Relaxed point defects in Cu2HgSnSe4 (I-42m)

Each is one defect in a periodic cell, named by the atoms that it adds and removes. Nearby atoms may have rearranged, and its site needn't be the most stable one. Unless it was free, the lattice is the bulk crystal's, which may come from another functional.

One interstitial Se atom (Cu12Hg6Se25Sn6), loosely relaxed in r2SCAN:
49
Lattice="2.9321 -8.7962 -5.7412 2.9321 8.7962 -5.7412 8.7962 -2.9321 5.7412" pbc="T T T"
Cu 5.867 -2.965 -8.603
Se 4.543 -1.32 -7.459
Se 7.296 -4.444 -7.363
Se 10.412 -1.592 -7.431
Se 4.233 4.525 -7.395
Se 8.266 0.658 -6.985
Se 6.468 2.415 -6.965
Sn 5.828 -5.865 -5.791
Sn 5.954 0.071 -5.755
Sn 5.848 5.736 -5.768
Hg 2.968 -8.749 -5.715
Hg 8.741 -2.867 -5.7
Hg 2.999 2.84 -5.64
Se 7.331 -7.275 -4.233
Se 4.401 -4.368 -4.248
Se 13.074 -1.406 -4.226
Se 4.428 7.206 -4.201
Se 10.313 -4.425 -4.134
Se 7.228 -1.482 -4.025
Se 4.419 1.323 -3.996
Se 10.356 1.373 -3.999
Se 7.251 4.456 -3.983
Cu 6.118 -9.068 -3.239
Cu 2.639 -5.588 -3.221
Cu 8.8 -5.866 -2.925
Cu 11.728 -2.921 -2.895
Cu 8.785 -0.077 -2.869
Cu 5.809 -3 -2.84
Cu 2.858 -0.069 -2.837
Cu 5.825 2.879 -2.826
Se 10.197 -7.364 -1.668
Se 7.365 -4.396 -1.655
Se 1.471 1.502 -1.667
Se 7.409 1.488 -1.656
Se 4.297 -1.589 -1.633
Se 10.261 -1.512 -1.623
Se 10.234 4.365 -1.568
Hg 11.769 -5.749 -0.179
Sn 8.718 -8.769 -0.076
Sn 8.801 -2.927 -0.057
Hg 5.863 -0.046 -0.112
Sn 8.788 2.908 0.012
Hg 6.112 -5.635 0.294
Se 10.21 -4.369 1.55
Se 7.385 -1.508 1.57
Se 10.219 1.499 1.631
Cu 8.726 -5.738 2.823
Cu 5.995 -3.009 2.804
Cu 8.767 0.009 2.85

One interstitial Se atom (Cu12Hg6Se25Sn6), relaxed in HSE06:
49
Lattice="2.9321 -8.7962 -5.7412 2.9321 8.7962 -5.7412 8.7962 -2.9321 5.7412" pbc="T T T"
Cu 5.876 -2.963 -8.607
Se 10.386 -1.555 -7.378
Se 4.534 -1.33 -7.421
Se 7.297 -4.441 -7.331
Se 4.275 4.501 -7.345
Se 6.466 2.376 -6.955
Se 8.224 0.662 -6.944
Sn 5.835 -5.868 -5.802
Sn 5.848 5.764 -5.772
Hg 2.955 -8.768 -5.73
Hg 8.742 -2.874 -5.695
Sn 5.932 0.054 -5.749
Hg 2.987 2.849 -5.633
Se 7.325 -7.266 -4.265
Se 4.426 -4.377 -4.283
Se 13.067 -1.413 -4.251
Se 10.313 -4.44 -4.168
Se 4.434 7.208 -4.227
Se 7.228 -1.467 -4.06
Se 10.37 1.36 -4.055
Se 4.426 1.325 -4.034
Se 7.241 4.471 -4.037
Cu 6.106 -9.045 -3.237
Cu 2.659 -5.602 -3.247
Cu 8.791 -5.866 -2.924
Cu 11.718 -2.93 -2.894
Cu 8.79 -0.07 -2.873
Cu 5.819 -2.999 -2.845
Cu 2.863 -0.064 -2.841
Cu 5.829 2.884 -2.832
Se 10.192 -7.364 -1.642
Se 7.377 -4.379 -1.608
Se 4.303 -1.587 -1.606
Se 10.257 -1.513 -1.587
Se 1.474 1.509 -1.634
Se 7.416 1.501 -1.62
Se 10.224 4.35 -1.559
Hg 11.76 -5.758 -0.165
Sn 8.741 -8.774 -0.08
Hg 5.865 -0.041 -0.111
Sn 8.809 -2.922 -0.046
Sn 8.797 2.917 0.005
Hg 6.11 -5.635 0.304
Se 10.208 -4.367 1.525
Se 7.382 -1.518 1.536
Se 10.214 1.51 1.601
Cu 8.745 -5.766 2.83
Cu 5.974 -2.99 2.82
Cu 8.762 0.004 2.842

One interstitial Se atom (Cu12Hg6Se25Sn6, charge -2), relaxed in HSE06:
49
Lattice="2.9321 -8.7962 -5.7412 2.9321 8.7962 -5.7412 8.7962 -2.9321 5.7412" pbc="T T T"
Cu 6.304 -2.801 -8.565
Se 4.644 -1.374 -7.369
Se 4.462 4.535 -7.447
Se 7.361 -4.492 -7.272
Se 7.312 1.551 -7.304
Se 10.154 -1.408 -7.227
Sn 5.804 -5.861 -5.769
Sn 11.699 0.007 -5.76
Sn 5.852 0.154 -5.718
Hg 8.697 -2.916 -5.528
Se 10.313 -4.489 -4.255
Se 4.42 -4.359 -4.25
Se 13.258 -1.383 -4.276
Se 7.289 -7.191 -4.166
Se 4.35 1.508 -4.224
Se 10.281 1.454 -4.198
Se 7.13 4.294 -4.174
Se 4.597 7.422 -4.217
Se 7.19 -1.303 -4.121
Se 13.006 -6.569 -3.499
Cu 11.995 -3.146 -3.159
Cu 2.918 -0.016 -2.996
Cu 2.985 -5.817 -2.948
Cu 8.809 -5.782 -2.861
Cu 5.838 -2.929 -2.883
Cu 8.837 -0.025 -2.878
Cu 5.913 -8.653 -2.813
Cu 5.817 2.768 -2.792
Cu 8.408 5.608 -2.596
Se 10.336 -1.778 -2.137
Se 10.186 -7.408 -1.629
Se 7.462 -4.184 -1.608
Se 4.315 -1.512 -1.635
Se 7.342 1.385 -1.597
Se 1.509 1.457 -1.61
Se 10.106 4.19 -1.58
Hg 11.749 -0.146 -0.535
Hg 11.706 -5.713 -0.16
Hg 6.007 -5.661 -0.062
Hg 11.667 5.733 -0.137
Sn 2.957 -2.937 -0.019
Sn 8.882 -2.558 -0.033
Hg 5.875 -0.094 0.103
Sn 8.821 2.684 0.112
Se 9.547 -0.194 0.855
Se 10.171 -4.289 1.457
Se 6.878 -1.891 1.708
Cu 8.771 -5.791 2.748
Cu 8.345 -0.483 3.001

One interstitial Se atom (Cu12Hg6Se25Sn6, charge -1, atomic moments summing to 0.8 μB), loosely relaxed in HSE06:
49
Lattice="2.9321 -8.7962 -5.7412 2.9321 8.7962 -5.7412 8.7962 -2.9321 5.7412" pbc="T T T"
Cu 6.153 -2.867 -8.525
Se 4.508 4.563 -7.498
Se 7.35 -4.523 -7.314
Se 4.553 -1.431 -7.329
Se 10.184 -1.414 -7.266
Se 7.309 1.496 -7.321
Sn 5.828 -5.861 -5.761
Sn 11.646 -0.011 -5.711
Sn 5.903 0.052 -5.744
Hg 8.729 -2.952 -5.634
Se 10.26 -4.511 -4.233
Se 4.432 -4.384 -4.223
Se 13.214 -1.413 -4.244
Se 4.402 1.43 -4.25
Se 7.188 4.363 -4.17
Se 4.493 7.343 -4.199
Se 7.26 -7.219 -4.139
Se 7.224 -1.395 -4.138
Se 10.255 1.436 -4.14
Se 12.835 -6.697 -3.45
Cu 11.947 -3.174 -3.156
Cu 5.861 -8.729 -2.86
Cu 2.985 -5.862 -2.948
Cu 5.824 -2.927 -2.854
Cu 8.8 -0.061 -2.868
Cu 2.908 0.013 -2.945
Cu 5.832 2.812 -2.898
Cu 8.737 -5.772 -2.82
Cu 8.554 5.704 -2.693
Se 10.322 -1.786 -2.076
Se 10.099 -7.376 -1.553
Se 4.319 -1.482 -1.604
Se 7.299 1.401 -1.641
Se 1.494 1.515 -1.626
Se 7.426 -4.173 -1.547
Se 10.105 4.214 -1.543
Hg 12.013 -0.276 -0.595
Hg 11.643 -5.779 -0.05
Hg 5.979 -5.737 -0.049
Sn 2.948 -2.928 -0.015
Sn 8.875 -2.576 0.011
Hg 5.864 -0.05 0.087
Sn 8.752 2.7 0.071
Se 9.711 -0.087 0.641
Se 10.151 -4.258 1.529
Se 7.058 -1.684 1.768
Cu 8.733 -5.778 2.789
Cu 8.613 -0.067 2.847
Hg 8.763 -3.003 5.604

One Hg vacancy (Cu12Hg5Se24Sn6, charge -2), relaxed in HSE06:
47
Lattice="2.9321 -8.7962 -5.7412 2.9321 8.7962 -5.7412 8.7962 -2.9321 5.7412" pbc="T T T"
Cu 5.914 -2.888 -8.714
Cu 8.753 -0.076 -8.68
Cu 5.803 2.88 -8.689
Se 4.449 -1.421 -7.35
Se 7.254 -4.436 -7.342
Se 10.325 -1.397 -7.339
Se 7.281 1.404 -7.348
Se 4.479 4.451 -7.343
Sn 5.806 -5.912 -5.815
Hg 8.818 -2.946 -5.779
Sn 5.852 0.004 -5.756
Sn 11.773 -0.056 -5.677
Hg 8.769 2.918 -5.72
Sn 5.809 5.915 -5.677
Se 13.234 -1.514 -4.289
Se 4.349 7.381 -4.299
Se 7.251 -7.26 -4.154
Se 4.465 -4.465 -4.16
Se 10.33 -4.461 -4.166
Se 7.281 -1.405 -4.164
Se 4.439 1.404 -4.15
Se 10.344 1.436 -4.141
Se 7.29 4.479 -4.135
Cu 8.808 -5.886 -2.879
Cu 5.864 -2.936 -2.862
Cu 11.778 -2.883 -2.946
Cu 8.812 0.009 -2.874
Cu 5.854 2.947 -2.87
Cu 2.876 0.057 -2.794
Cu 11.678 2.986 -2.778
Cu 8.859 5.806 -2.783
Se 10.207 -7.411 -1.584
Se 7.392 -4.355 -1.589
Se 4.337 -1.529 -1.581
Se 10.226 -1.533 -1.597
Se 7.383 1.524 -1.586
Se 1.408 1.403 -1.447
Se 10.331 4.458 -1.428
Sn 8.86 2.986 -0.061
Hg 11.724 -5.873 -0.012
Sn 8.802 -2.925 0.011
Hg 5.853 0.009 0
Hg 11.731 0.044 -0.013
Se 10.214 -4.341 1.603
Se 7.39 -1.517 1.605
Se 10.184 1.519 1.591
Cu 8.874 -0.062 2.94

One Hg vacancy (Cu12Hg5Se24Sn6, charge -1, atomic moments summing to 0.9 μB), relaxed in HSE06:
47
Lattice="2.9321 -8.7962 -5.7412 2.9321 8.7962 -5.7412 8.7962 -2.9321 5.7412" pbc="T T T"
Cu 5.919 -2.891 -8.7
Cu 8.76 -0.068 -8.673
Cu 5.8 2.888 -8.684
Se 10.328 -1.407 -7.351
Se 7.26 -4.441 -7.342
Se 4.447 -1.429 -7.35
Se 7.282 1.411 -7.347
Se 4.461 4.455 -7.348
Sn 5.797 -5.917 -5.81
Hg 8.814 -2.947 -5.766
Sn 5.853 -0.002 -5.755
Hg 2.93 -2.942 -5.739
Sn 11.785 -0.054 -5.684
Hg 8.783 2.926 -5.723
Hg 2.934 2.963 -5.748
Sn 5.809 5.92 -5.689
Se 13.238 -1.514 -4.277
Se 4.355 7.378 -4.274
Se 7.258 -7.262 -4.155
Se 4.46 -4.462 -4.153
Se 10.329 -4.458 -4.162
Se 7.285 -1.41 -4.164
Se 4.434 1.404 -4.147
Se 10.336 1.434 -4.146
Se 7.29 4.472 -4.143
Cu 8.814 -5.882 -2.88
Cu 5.862 -2.93 -2.866
Cu 11.786 -2.884 -2.939
Cu 8.813 0.008 -2.874
Cu 5.857 2.943 -2.876
Cu 2.862 0.064 -2.798
Cu 11.661 2.991 -2.786
Cu 8.86 5.803 -2.799
Se 10.22 -7.408 -1.589
Se 7.389 -4.355 -1.596
Se 4.333 -1.519 -1.588
Se 10.23 -1.533 -1.605
Se 7.379 1.518 -1.589
Se 1.392 1.393 -1.436
Se 10.337 4.472 -1.428
Sn 8.855 2.987 -0.062
Sn 8.802 -2.931 0.003
Hg 5.852 0.01 0.006
Se 10.208 -4.345 1.604
Se 7.39 -1.516 1.602
Se 10.191 1.518 1.59
Cu 8.882 -0.059 2.93

Cu in place of one Sn atom (Cu13Hg6Se24Sn5, charge -1), relaxed in r2SCAN:
48
Lattice="2.9321 -8.7962 -5.7412 2.9321 8.7962 -5.7412 8.7962 -2.9321 5.7412" pbc="T T T"
Hg 5.87 0.005 -11.449
Cu 8.731 0.051 -8.576
Cu 5.925 2.874 -8.559
Cu 5.786 -2.911 -8.536
Se 7.284 -4.442 -7.36
Se 10.26 -1.43 -7.362
Se 4.543 -1.296 -7.285
Se 7.159 1.283 -7.267
Se 4.436 4.382 -7.342
Hg 8.675 2.807 -5.854
Hg 3.073 -2.807 -5.825
Sn 11.712 -0.002 -5.75
Sn 5.85 -5.862 -5.741
Cu 5.853 0.006 -5.728
Sn 5.842 5.831 -5.71
Hg 8.646 -2.807 -5.624
Hg 3.049 2.766 -5.611
Se 7.122 -1.304 -4.15
Se 7.278 -7.292 -4.117
Se 4.42 -4.455 -4.115
Se 10.293 -4.413 -4.129
Se 13.138 -1.411 -4.098
Se 4.571 1.27 -4.135
Se 10.286 1.414 -4.123
Se 7.283 4.406 -4.109
Se 4.422 7.262 -4.079
Cu 8.802 -5.845 -2.874
Cu 5.897 -2.912 -2.904
Cu 8.755 -0.07 -2.933
Cu 2.964 0.027 -2.898
Cu 5.806 2.889 -2.894
Cu 11.735 2.889 -2.851
Cu 8.766 5.852 -2.862
Cu 11.754 -2.971 -2.829
Se 10.222 -7.353 -1.603
Se 7.346 -4.369 -1.617
Se 4.323 -1.554 -1.614
Se 10.225 -1.518 -1.621
Se 1.5 1.494 -1.638
Se 7.386 1.498 -1.64
Se 10.222 4.34 -1.61
Sn 8.794 -2.955 0
Hg 5.851 0 -0.023
Sn 8.785 2.918 0.016
Se 10.213 -4.381 1.631
Se 7.364 -1.519 1.626
Se 10.24 1.496 1.62
Cu 8.784 0.023 2.88

Cu in place of one Sn atom (Cu13Hg6Se24Sn5, charge +1), relaxed in r2SCAN:
48
Lattice="2.9321 -8.7962 -5.7412 2.9321 8.7962 -5.7412 8.7962 -2.9321 5.7412" pbc="T T T"
Hg 5.861 -0.006 -11.469
Cu 5.831 -2.894 -8.54
Cu 8.755 0.044 -8.532
Cu 5.926 2.908 -8.529
Se 7.297 -4.444 -7.362
Se 4.431 4.413 -7.365
Se 10.272 -1.442 -7.346
Se 4.552 -1.337 -7.267
Se 7.171 1.304 -7.25
Hg 8.714 2.842 -5.858
Hg 3.024 -2.846 -5.826
Sn 5.861 -5.883 -5.746
Cu 5.839 -0.008 -5.736
Sn 11.721 -0.01 -5.732
Sn 5.855 5.862 -5.745
Hg 8.71 -2.864 -5.624
Hg 2.991 2.838 -5.625
Se 7.166 -1.312 -4.203
Se 4.557 1.319 -4.211
Se 7.274 -7.301 -4.089
Se 4.427 -4.459 -4.117
Se 10.322 -4.424 -4.107
Se 13.167 -1.427 -4.093
Se 10.29 1.432 -4.131
Se 7.282 4.422 -4.136
Se 4.441 7.294 -4.089
Cu 8.811 -5.84 -2.877
Cu 5.908 -2.896 -2.942
Cu 8.757 -0.058 -2.946
Cu 2.982 0.05 -2.925
Cu 5.808 2.894 -2.93
Cu 8.764 5.863 -2.879
Cu 11.789 -2.972 -2.79
Se 7.347 -4.349 -1.651
Se 4.359 -1.515 -1.652
Se 1.509 1.497 -1.663
Se 7.371 1.503 -1.654
Se 10.218 -7.37 -1.612
Se 10.234 -1.505 -1.64
Se 10.223 4.355 -1.638
Sn 8.787 -2.927 -0.018
Hg 5.866 0.011 -0.012
Sn 8.789 2.928 -0.013
Se 10.229 -4.356 1.595
Se 7.363 -1.506 1.625
Se 10.239 1.527 1.62
Cu 8.82 -5.873 2.87
Cu 8.799 0.032 2.865

Cu in place of one Sn atom (Cu13Hg6Se24Sn5, atomic moments summing to 0.9 μB), relaxed in r2SCAN:
48
Lattice="2.9321 -8.7962 -5.7412 2.9321 8.7962 -5.7412 8.7962 -2.9321 5.7412" pbc="T T T"
Hg 5.863 0 -11.463
Cu 5.816 -2.9 -8.539
Cu 8.739 0.045 -8.55
Cu 5.927 2.891 -8.54
Se 7.289 -4.446 -7.361
Se 10.269 -1.437 -7.355
Se 4.434 4.395 -7.353
Se 4.543 -1.323 -7.28
Se 7.158 1.289 -7.255
Hg 8.691 2.82 -5.854
Hg 3.042 -2.83 -5.823
Sn 5.854 -5.875 -5.745
Cu 5.835 -0.02 -5.728
Sn 11.715 -0.005 -5.742
Sn 5.849 5.847 -5.732
Hg 8.684 -2.84 -5.629
Hg 3.013 2.805 -5.618
Se 7.152 -1.311 -4.179
Se 4.56 1.296 -4.175
Se 7.271 -7.296 -4.101
Se 4.425 -4.46 -4.115
Se 10.306 -4.421 -4.12
Se 13.151 -1.419 -4.099
Se 10.285 1.421 -4.127
Se 7.283 4.417 -4.127
Se 4.436 7.28 -4.087
Cu 8.803 -5.843 -2.875
Cu 5.906 -2.905 -2.923
Cu 8.754 -0.064 -2.934
Cu 2.97 0.035 -2.907
Cu 5.806 2.895 -2.919
Cu 11.74 2.9 -2.859
Cu 8.766 5.855 -2.873
Cu 11.771 -2.972 -2.815
Se 1.503 1.497 -1.651
Se 10.217 -7.362 -1.607
Se 7.345 -4.361 -1.633
Se 4.345 -1.534 -1.631
Se 10.23 -1.515 -1.632
Se 7.373 1.503 -1.65
Se 10.22 4.345 -1.624
Sn 8.789 -2.941 -0.011
Hg 5.859 0.005 -0.014
Sn 8.784 2.921 0
Se 10.216 -4.372 1.615
Se 7.365 -1.512 1.625
Se 10.24 1.514 1.623
Cu 8.788 0.029 2.873

Cu in place of one Sn atom (Cu13Hg6Se24Sn5, atomic moments summing to 0.8 μB), relaxed in HSE06:
48
Lattice="2.9321 -8.7962 -5.7412 2.9321 8.7962 -5.7412 8.7962 -2.9321 5.7412" pbc="T T T"
Hg 5.855 -0.004 -11.462
Cu 5.809 -2.912 -8.564
Cu 8.747 0.047 -8.554
Cu 5.93 2.903 -8.544
Se 7.276 -4.439 -7.324
Se 10.273 -1.431 -7.32
Se 4.523 -1.346 -7.287
Se 4.434 4.401 -7.317
Se 7.165 1.299 -7.246
Hg 8.698 2.83 -5.853
Hg 3.021 -2.837 -5.826
Sn 5.855 -5.88 -5.747
Cu 5.823 -0.034 -5.744
Sn 11.713 -0.005 -5.744
Sn 5.851 5.841 -5.732
Hg 8.687 -2.834 -5.629
Hg 3.012 2.808 -5.616
Se 10.305 -4.44 -4.157
Se 7.159 -1.295 -4.175
Se 4.575 1.305 -4.179
Se 10.3 1.416 -4.158
Se 7.267 -7.289 -4.137
Se 4.438 -4.461 -4.15
Se 13.142 -1.408 -4.125
Se 7.275 4.426 -4.15
Se 4.444 7.274 -4.123
Cu 8.804 -5.851 -2.871
Cu 5.91 -2.905 -2.919
Cu 8.77 -0.06 -2.92
Cu 2.976 0.038 -2.911
Cu 5.808 2.901 -2.9
Cu 11.748 2.904 -2.865
Cu 8.769 5.86 -2.874
Cu 11.759 -2.977 -2.824
Se 10.204 -7.376 -1.571
Se 7.352 -4.356 -1.603
Se 4.334 -1.539 -1.599
Se 10.229 -1.525 -1.587
Se 1.51 1.494 -1.617
Se 7.384 1.51 -1.6
Se 10.219 4.341 -1.6
Sn 8.784 -2.941 -0.008
Hg 5.856 -0.003 -0.016
Sn 8.794 2.931 -0.009
Se 10.211 -4.353 1.578
Se 7.378 -1.518 1.594
Se 10.218 1.508 1.579
Cu 8.787 0.024 2.884

Cu in place of one Sn atom (Cu13Hg6Se24Sn5, charge -1, atomic moments summing to 1.7 μB), relaxed in HSE06:
48
Lattice="2.9321 -8.7962 -5.7412 2.9321 8.7962 -5.7412 8.7962 -2.9321 5.7412" pbc="T T T"
Hg 5.858 0 -11.468
Cu 5.822 -2.906 -8.564
Cu 8.76 0.047 -8.546
Cu 5.924 2.907 -8.544
Se 7.285 -4.443 -7.325
Se 10.291 -1.429 -7.321
Se 4.535 -1.338 -7.292
Se 7.176 1.31 -7.255
Se 4.439 4.422 -7.32
Hg 3.03 -2.834 -5.851
Hg 8.707 2.839 -5.868
Sn 5.859 -5.867 -5.746
Cu 5.832 -0.021 -5.75
Sn 11.718 -0.004 -5.74
Sn 5.858 5.852 -5.738
Hg 8.68 -2.829 -5.625
Hg 3.019 2.808 -5.619
Se 4.438 -4.457 -4.154
Se 10.312 -4.432 -4.163
Se 7.169 -1.293 -4.183
Se 4.573 1.317 -4.188
Se 10.306 1.422 -4.166
Se 7.282 4.438 -4.161
Se 7.272 -7.283 -4.146
Se 13.145 -1.403 -4.129
Se 4.457 7.28 -4.13
Cu 8.807 -5.85 -2.876
Cu 5.91 -2.906 -2.927
Cu 8.777 -0.055 -2.926
Cu 2.971 0.038 -2.924
Cu 5.815 2.909 -2.909
Cu 8.779 5.862 -2.876
Cu 11.764 -2.971 -2.817
Se 10.205 -7.379 -1.572
Se 7.366 -4.345 -1.601
Se 4.338 -1.532 -1.608
Se 10.227 -1.514 -1.587
Se 1.517 1.503 -1.609
Se 7.391 1.517 -1.609
Se 10.218 4.34 -1.597
Sn 8.797 -2.934 -0.013
Hg 5.858 0.007 -0.03
Sn 8.79 2.931 -0.001
Se 10.214 -4.35 1.571
Se 7.384 -1.514 1.582
Se 10.224 1.518 1.574
Cu 8.815 -5.884 2.871
Cu 8.792 0.024 2.874

Cu in place of one Sn atom (Cu13Hg6Se24Sn5, charge -2, atomic moments summing to 0.9 μB), relaxed in HSE06:
48
Lattice="2.9321 -8.7962 -5.7412 2.9321 8.7962 -5.7412 8.7962 -2.9321 5.7412" pbc="T T T"
Hg 5.862 0.006 -11.448
Cu 5.809 -2.912 -8.562
Cu 8.763 0.032 -8.569
Cu 5.922 2.899 -8.575
Se 7.285 -4.444 -7.326
Se 10.296 -1.43 -7.322
Se 4.549 -1.304 -7.305
Se 7.179 1.299 -7.298
Se 4.448 4.408 -7.308
Hg 3.078 -2.809 -5.865
Hg 8.678 2.807 -5.877
Sn 5.859 -5.849 -5.743
Cu 5.857 0.008 -5.738
Sn 5.858 5.84 -5.725
Hg 8.632 -2.796 -5.622
Hg 3.066 2.76 -5.609
Se 7.286 -7.282 -4.168
Se 4.44 -4.443 -4.165
Se 10.299 -4.421 -4.179
Se 10.309 1.415 -4.159
Se 13.132 -1.396 -4.131
Se 7.14 -1.281 -4.144
Se 4.581 1.272 -4.13
Se 7.29 4.429 -4.148
Se 4.458 7.264 -4.129
Cu 8.812 -5.858 -2.882
Cu 5.925 -2.924 -2.901
Cu 8.778 -0.056 -2.913
Cu 2.959 0.015 -2.896
Cu 5.824 2.899 -2.891
Cu 11.749 2.9 -2.862
Cu 8.79 5.854 -2.864
Cu 11.752 -2.972 -2.833
Se 10.217 -7.37 -1.567
Se 7.378 -4.367 -1.577
Se 4.337 -1.559 -1.59
Se 10.229 -1.517 -1.574
Se 1.512 1.503 -1.587
Se 7.405 1.517 -1.6
Se 10.223 4.33 -1.581
Sn 8.788 -8.794 -0.007
Sn 8.81 -2.951 -0.009
Hg 5.855 0.002 -0.04
Sn 8.792 2.924 0.019
Se 10.216 -4.364 1.583
Se 7.389 -1.522 1.577
Se 10.236 1.498 1.571
Cu 8.791 0.016 2.876

Cu in place of one Sn atom (Cu13Hg6Se24Sn5, charge -3), relaxed in HSE06:
48
Lattice="2.9321 -8.7962 -5.7412 2.9321 8.7962 -5.7412 8.7962 -2.9321 5.7412" pbc="T T T"
Hg 5.853 0.011 -11.434
Cu 5.809 -2.905 -8.558
Cu 8.757 0.034 -8.553
Cu 5.914 2.906 -8.571
Se 7.291 -4.433 -7.322
Se 10.291 -1.442 -7.32
Se 4.565 -1.287 -7.326
Se 7.168 1.307 -7.32
Se 4.436 4.425 -7.315
Hg 3.106 -2.786 -5.901
Hg 8.659 2.79 -5.899
Sn 5.855 -5.825 -5.742
Cu 5.857 0.017 -5.749
Sn 11.701 0.001 -5.748
Sn 5.861 5.846 -5.736
Hg 8.607 -2.795 -5.586
Hg 3.069 2.756 -5.593
Se 7.28 -7.284 -4.176
Se 4.428 -4.423 -4.163
Se 10.296 -4.417 -4.18
Se 7.155 -1.295 -4.158
Se 10.294 1.42 -4.159
Se 7.293 4.428 -4.159
Se 13.122 -1.39 -4.132
Se 4.56 1.306 -4.148
Se 4.457 7.266 -4.131
Cu 8.806 -5.861 -2.885
Cu 5.934 -2.924 -2.909
Cu 8.768 -0.064 -2.921
Cu 2.96 0.034 -2.92
Cu 5.813 2.904 -2.908
Cu 8.789 5.857 -2.869
Cu 11.756 -2.971 -2.823
Se 10.214 -7.37 -1.566
Se 7.383 -4.373 -1.561
Se 4.341 -1.549 -1.613
Se 10.237 -1.5 -1.574
Se 1.504 1.508 -1.571
Se 7.401 1.523 -1.627
Se 10.219 4.334 -1.575
Hg 5.852 0.016 -0.06
Sn 8.829 -2.943 -0.014
Sn 8.776 2.919 0.025
Se 10.229 -4.365 1.583
Se 7.379 -1.516 1.566
Se 10.231 1.502 1.568
Cu 8.809 -5.885 2.864
Cu 8.79 0.011 2.871

Cu in place of one Sn atom (Cu13Hg6Se24Sn5, charge +1), relaxed in HSE06:
48
Lattice="2.9321 -8.7962 -5.7412 2.9321 8.7962 -5.7412 8.7962 -2.9321 5.7412" pbc="T T T"
Cu 5.83 -2.902 -8.556
Cu 8.758 0.053 -8.535
Cu 5.936 2.917 -8.53
Se 7.287 -4.441 -7.322
Se 4.533 -1.357 -7.268
Se 10.275 -1.432 -7.32
Se 4.437 4.415 -7.332
Se 7.18 1.316 -7.229
Hg 8.723 2.854 -5.852
Sn 5.86 -5.895 -5.751
Hg 3 -2.857 -5.83
Hg 14.651 -2.94 -5.731
Cu 5.83 -0.023 -5.747
Sn 11.716 -0.012 -5.733
Sn 5.854 5.852 -5.745
Hg 8.72 -2.86 -5.629
Hg 2.989 2.847 -5.628
Se 4.441 -4.462 -4.152
Se 7.175 -1.307 -4.201
Se 4.563 1.331 -4.222
Se 10.305 1.43 -4.162
Se 7.276 4.435 -4.164
Se 7.269 -7.291 -4.123
Se 10.322 -4.443 -4.141
Se 13.164 -1.414 -4.116
Se 4.45 7.29 -4.123
Cu 8.813 -5.85 -2.868
Cu 5.908 -2.897 -2.934
Cu 8.772 -0.054 -2.941
Cu 2.985 0.051 -2.928
Cu 5.806 2.905 -2.923
Cu 8.767 5.867 -2.883
Cu 11.778 -2.974 -2.801
Se 10.204 -7.388 -1.572
Se 7.354 -4.346 -1.621
Se 4.343 -1.52 -1.615
Se 10.231 -1.513 -1.603
Se 1.517 1.494 -1.628
Se 7.376 1.512 -1.615
Se 10.219 4.35 -1.615
Sn 8.78 -2.924 -0.018
Hg 5.863 0.004 -0.013
Sn 8.798 2.935 -0.026
Se 10.22 -4.343 1.56
Se 7.378 -1.51 1.597
Se 10.222 1.526 1.585
Cu 8.827 -5.874 2.87
Cu 8.8 0.029 2.879
